Relaxed structures from a DFT study of an O vacancy in a stack of amorphous Al2O3 between TaN(001) electrodes

They can include metastable forms and reference structures, such as a clean host or a free molecule. Learned potentials proposed many of the starting structures, and made any amorphous part.

A periodic cell (Al74N65O111Ta65), relaxed in HSE06:
315
Lattice="11.2093 0 0 0 11.2093 0 0.1236 -0.2526 26.5632" pbc="T T T"
N 6.192 4.54 0.022
N 7.081 0.284 0.145
Ta 10.877 3.034 0.115
N 1.801 3.626 0.067
Ta 8.352 5.07 0.109
Ta 5.851 6.68 0.116
N 9.616 9.714 0.067
Ta 9.268 0.661 0.215
Ta 1.986 1.446 0.183
Ta 6.595 2.425 0.153
Ta 3.981 4.153 0.152
Ta 1.536 5.794 0.157
Ta 9.99 7.516 0.189
Ta 3.199 8.205 0.17
Ta 0.521 10.265 0.234
Ta 5 10.875 0.17
Ta 8.679 2.913 2.034
N 7.611 9.225 2.026
Ta 10.257 5.465 2.053
Ta 3.424 6.262 2.118
Ta 5.381 8.888 2.123
N 2.606 1.54 2.192
Ta 4.598 2.063 2.161
Ta 5.995 4.374 2.207
Ta 7.91 7.07 2.188
Ta 9.683 9.928 2.2
Ta 2.458 10.679 2.246
N 4.709 11.017 2.234
N 10.762 3.345 2.298
Ta 1.685 3.44 2.258
N 1.287 5.556 2.253
N 5.658 6.645 2.271
N 10.046 7.703 2.293
Ta 1.09 7.761 2.327
N 3.189 8.535 2.271
N 0.581 9.734 2.259
Ta 6.944 0.14 2.367
N 9.027 0.829 2.387
Ta 11.158 1.181 2.378
N 6.728 2.308 2.388
N 3.784 4.125 2.372
N 8.1 4.923 2.364
Ta 7.314 9.41 4.159
Ta 2.043 1.457 4.294
N 4.244 1.833 4.322
N 10.529 5.396 4.283
Ta 0.418 10.317 4.307
N 8.638 2.84 4.415
Ta 1.438 5.957 4.369
N 3.6 6.216 4.372
Ta 5.689 6.813 4.433
N 7.748 7.213 4.424
Ta 9.899 7.426 4.406
Ta 2.946 8.355 4.382
N 5.176 8.9 4.42
Ta 4.93 11.043 4.394
Ta 9.138 0.597 4.53
Ta 6.415 2.43 4.543
N 1.777 3.675 4.482
Ta 4.035 3.964 4.485
N 6.126 4.626 4.472
Ta 8.349 5.069 4.519
N 0.768 8.099 4.503
N 9.515 9.644 4.456
N 2.655 10.55 4.461
N 7.014 0.331 4.649
Ta 10.777 3.317 4.565
N 11.158 1.185 4.701
N 7.405 9.309 6.188
N 2.303 1.503 6.548
Ta 4.441 2.081 6.538
Ta 10.252 5.314 6.53
N 1.165 5.779 6.511
N 5.577 6.67 6.535
N 3.304 8.512 6.466
Ta 8.729 3.006 6.633
N 10.853 3.12 6.631
N 3.787 4.237 6.609
N 8.012 5.062 6.642
Ta 3.289 6.369 6.589
N 10.038 7.562 6.631
Ta 1.062 8.007 6.63
N 0.378 10.068 6.55
N 4.791 11.059 6.631
N 6.654 2.277 6.675
Ta 1.715 3.645 6.733
Ta 7.817 7.26 6.667
Ta 5.408 8.913 6.734
N 9.156 0.751 6.769
Ta 5.973 4.433 6.765
Ta 9.4 9.714 6.773
Ta 2.56 10.518 6.798
Ta 7.015 0.085 6.909
Ta 0.204 0.994 6.938
Ta 1.426 5.77 8.623
Ta 5.732 6.855 8.589
Ta 3.075 8.51 8.649
Ta 10.904 3.338 8.714
N 3.537 6.358 8.747
N 4.325 1.994 8.815
Ta 6.382 2.586 8.764
N 8.626 2.995 8.832
Ta 4.017 4.215 8.757
Ta 8.093 5.248 8.754
N 10.384 5.476 8.848
Ta 9.707 7.683 8.778
Ta 0.544 10.276 8.778
Ta 4.97 11.011 8.835
Ta 8.988 0.557 8.903
Ta 2.06 1.72 8.851
N 1.845 3.77 8.944
N 0.9 7.996 8.895
N 6.068 4.743 8.991
N 5.173 8.888 8.99
Ta 7.349 9.376 9.011
N 6.943 0.392 9.116
N 11.131 1.174 9.146
N 9.597 9.784 9.062
N 2.684 10.711 9.081
N 7.599 7.173 9.594
Al 8.548 3.002 10.833
O 10.665 3.435 10.815
O 1.191 5.911 10.813
Al 0.899 7.914 10.847
O 9.2 1.269 10.897
O 6.613 2.753 10.852
O 3.882 4.442 10.921
O 8.573 4.902 10.886
Al 10.505 5.388 10.897
O 10.255 7.368 10.852
O 2.943 8.504 10.905
O 1.682 1.73 10.994
O 0.858 9.89 11.013
Al 2.777 10.416 10.98
O 4.611 10.895 10.955
Al 11.041 1.594 11.076
O 7.508 9.325 11.159
Al 7.244 7.595 11.27
Al 5.238 3.559 11.689
Al 2.481 5.11 11.832
O 5.66 7.649 12.086
Al 5.305 0.57 12.297
Al 3.94 7.811 12.252
O 4.362 2.125 12.367
O 2.643 0.017 12.591
O 7.122 0.348 12.631
Al 2.508 1.928 12.563
Al 8.079 10.023 12.649
O 11.094 0.649 12.713
O 8.588 3.15 12.659
O 10.254 5.661 12.695
O 8.007 6.914 12.738
O 0.639 7.994 12.686
Al 0.211 10.033 12.734
Al 8.593 5.011 12.767
O 2.881 6.524 12.829
Al 10.03 7.502 12.828
O 9.737 9.413 12.769
O 1.992 3.804 12.912
O 5.925 4.564 12.918
Al 8.025 1.685 13.372
O 3.373 8.845 13.584
Al 6.53 7.59 13.686
Al 1.937 7.827 13.896
O 4.891 0.049 14
O 7.499 9.051 14.122
Al 3.24 10.514 14.081
O 1.736 1.768 14.286
Al 11.029 1.278 14.372
O 6.69 2.276 14.415
Al 6.568 4.035 14.393
O 1.066 9.728 14.401
O 9.103 0.798 14.476
O 8.115 4.894 14.482
Al 1.281 3.781 14.58
O 5.235 7.275 14.675
O 10.822 2.978 14.815
O 9.957 7.58 14.756
Al 5.637 1.099 15.207
O 1.59 7.155 15.484
Al 8.501 8.332 15.462
O 2.833 11.05 15.723
Al 11.073 6.545 15.758
Al 2.666 1.686 15.913
O 2.492 3.524 15.861
Al 8.581 0.202 16.043
O 11.248 0.482 15.987
O 4.455 2.106 16.008
O 6.095 4.688 16.01
Al 10.218 4.029 16.104
O 7.444 7.009 16.071
Al 1.226 10.371 16.072
Al 7.916 5.258 16.238
O 3.89 5.62 16.196
Al 5.451 6.481 16.153
O 6.78 0.275 16.294
Al 4.144 3.894 16.523
O 8.487 3.571 16.626
O 8.818 9.73 16.568
O 9.64 5.69 16.668
Al 2.503 6.346 16.831
O 9.263 1.153 17.373
O 1.814 1.505 17.503
Al 11.159 1.547 17.487
O 11.19 7.261 17.503
O 10.977 3.342 17.586
O 0.992 9.757 17.742
O 5.505 7.067 17.817
Al 8.2 2.451 17.913
O 2.929 7.68 17.918
Al 6.183 0.246 18.025
O 6.51 2.033 18.206
O 1.945 5.316 18.185
O 4.237 3.82 18.271
Al 9.709 6.524 18.319
Al 1.278 8.086 18.373
Al 8.722 9.681 18.399
O 4.898 10.39 18.359
O 8.56 7.945 18.471
Al 0.563 4.416 18.741
O 8.045 5.628 18.656
Al 7.01 7.124 18.695
O 7.501 10.824 19.049
Al 2.4 1.584 19.191
Al 4.364 7.547 19.231
O 11.172 1.085 19.255
Al 5.394 2.904 19.35
Al 0.526 10.558 19.346
O 10.118 9.804 19.385
O 4.16 1.533 19.473
O 8.81 2.929 19.518
Al 3.132 4.631 19.489
O 1.729 3.263 19.558
O 10.653 5.575 19.559
O 2.262 -0.165 19.651
Al 3.957 10.438 19.792
O 6.282 4.32 20.015
Al 7.994 4.47 20.012
O 6.167 7.888 20.01
O 4.09 5.999 20.066
O 1.115 7.771 20.076
O 3.513 8.773 20.315
Al 9.941 1.806 20.412
Al 7.413 0.099 20.911
O 4.083 3.59 20.894
O 6.371 1.781 20.96
O 9.185 0.405 21.106
O 1.646 5.148 21.132
Al 0.203 6.51 21.13
O 0.552 10.116 21.149
Al 9.835 9.683 21.195
O 4.648 -0.147 21.313
Al 4.311 1.704 21.324
O 10.843 3.011 21.33
Al 5.142 5.045 21.265
O 2.359 1.645 21.364
Al 1.449 3.302 21.389
Al 2.017 8.669 21.397
O 7.902 9.501 21.366
O 10.198 7.85 21.526
O 8.424 4.973 21.596
Al 6.77 8.06 21.712
Al 1.63 0.123 21.922
O 5.939 6.427 22.061
Al 9.671 3.985 22.4
O 1.498 7.372 22.588
O 2.6 10.038 22.646
O 8.538 2.622 22.748
O 10.829 5.356 22.662
O 6.882 0.122 22.758
Al 6.647 2.317 22.804
O 5.415 8.744 22.783
O 6.12 4.14 22.88
Al 1.986 5.405 22.943
O 7.97 7.296 22.907
Al 5.246 10.504 22.881
O 0.474 0.83 23.045
O 4.818 1.86 23.021
O 1.778 3.562 23.113
Al 7.371 5.609 23.094
O 3.773 5.658 23.1
O 9.817 9.77 23.143
Al 9.546 7.92 23.167
Al 4.744 7.213 23.485
Al 8.209 10.537 23.616
Al 1.052 2.231 24.048
Al 4.88 4.577 24.181
Al 10.884 10.949 24.202
O 8.739 4.912 24.287
O 10.692 3.087 24.445
O 9.193 0.526 24.52
Al 8.791 2.351 24.501
Al 10.613 5.353 24.486
O 5.836 6.185 24.545
O 10.5 7.283 24.514
Al 1.212 7.693 24.471
O 3.193 8.139 24.53
Al 2.834 9.995 24.503
O 4.521 10.865 24.479
O 2.498 1.322 24.645
O 6.943 2.149 24.615
O 1.339 5.806 24.594
O 7.595 9.315 24.616
O 0.944 9.618 24.608
Al 4.25 1.654 24.66
N 0.169 0.716 25.808
N 8.84 2.608 26.386
N 10.661 5.1 26.385
N 5.369 8.498 26.437
N 4.529 1.639 26.54
N 3.807 5.946 26.465
N 8.04 6.966 26.517
Ta 7.443 9.092 26.512
N 2.852 10.256 26.511
N 1.133 7.734 26.553
